Relaxed structures: Tm on Ga2AsSb(001)

The contact is strained to fit the semiconductor's face, in one or more orientations, and the learned potential PET-MAD chose the terminations. DFT then relaxed each cell, with the semiconductor's middle held.

A periodic cell with two interfaces (As15Ga26Sb16Tm26), relaxed in r2SCAN:
83
Lattice="4.1757 4.1757 0 -8.3514 4.1757 0 -0.8455 3.1569 41.4937" pbc="T T T"
Ga -2.088 2.088 0
Ga 2.088 2.088 0
Ga -2.088 6.264 0
Sb 0 2.088 1.579
Sb -4.176 6.264 1.579
Sb 0 6.264 1.579
Ga -4.176 4.176 3.158
Ga 0 4.176 3.158
Ga -4.176 8.351 3.158
As -6.264 4.176 4.531
As -2.088 4.176 4.531
As 2.088 4.176 4.531
Ga -2.15 2.102 5.902
Ga -6.296 6.223 5.893
Ga -2.126 6.295 5.956
Sb -0.007 2.134 7.566
Sb -4.286 6.213 7.559
Sb 0.002 6.372 7.564
Ga 3.312 4.204 8.939
Ga -3.018 4.17 8.986
Ga 0.727 4.263 9.008
Tm -6.138 5.749 10.293
As -4.338 3.658 11.194
As -4.091 8.007 11.186
Tm -2.173 5.742 11.318
As 0.015 3.702 11.428
Tm 2.015 5.877 11.487
Ga -6.852 6.083 12.939
Tm -4.772 4.033 13.906
Tm -4.703 7.901 13.994
Sb -2.494 5.897 14.371
Tm -0.136 3.984 14.484
Sb 1.792 6.208 14.533
Ga -7.003 5.615 15.23
Tm -3.105 3.982 17.131
Tm -2.51 7.47 17.105
Tm 3.342 5.682 17.259
Tm -5.735 6.495 17.475
Sb 0.078 4.684 17.573
Tm -0.515 6.706 19.954
Tm -1.267 3.407 20.087
Tm 1.958 4.27 20.122
Tm -3.903 5.822 20.095
Tm -3.092 9.121 20.146
Tm 0.066 4.815 22.809
Tm -3.101 3.832 22.964
Tm -5.796 6.507 22.987
Tm -2.455 7.311 22.98
Tm -4.919 9.797 23.043
As -4.97 4.318 24.825
Ga -0.965 3.539 25.138
As -4.533 7.919 25.086
Tm 1.381 5.297 26.289
Tm -6.997 5.527 26.445
Tm -3.115 5.567 26.406
Ga -0.827 3.543 27.623
Sb -0.886 7.248 27.731
As -5.047 6.893 28.114
Ga -4.977 9.472 28.487
Tm 1.289 7.315 29.767
Tm -7.173 7.361 29.766
Tm -2.99 7.47 29.896
Sb -5.021 5.242 31.048
Sb -0.863 5.295 30.958
Sb -5.085 9.445 31.252
Ga -0.843 3.343 32.807
Ga -5.03 7.222 32.831
Ga -0.831 7.338 32.775
As -7.116 7.331 34.2
As -2.922 7.32 34.181
As 1.246 7.338 34.186
Ga -2.937 5.241 35.58
Ga 1.252 5.253 35.578
Ga -2.939 9.406 35.577
Sb -5.021 5.245 37.167
Sb -0.846 5.245 37.167
Sb -5.021 9.421 37.167
Ga -0.846 3.157 38.746
Ga -5.021 7.333 38.746
Ga -0.846 7.333 38.746
As -7.109 7.333 40.12
As -2.933 7.333 40.12
As 1.242 7.333 40.12
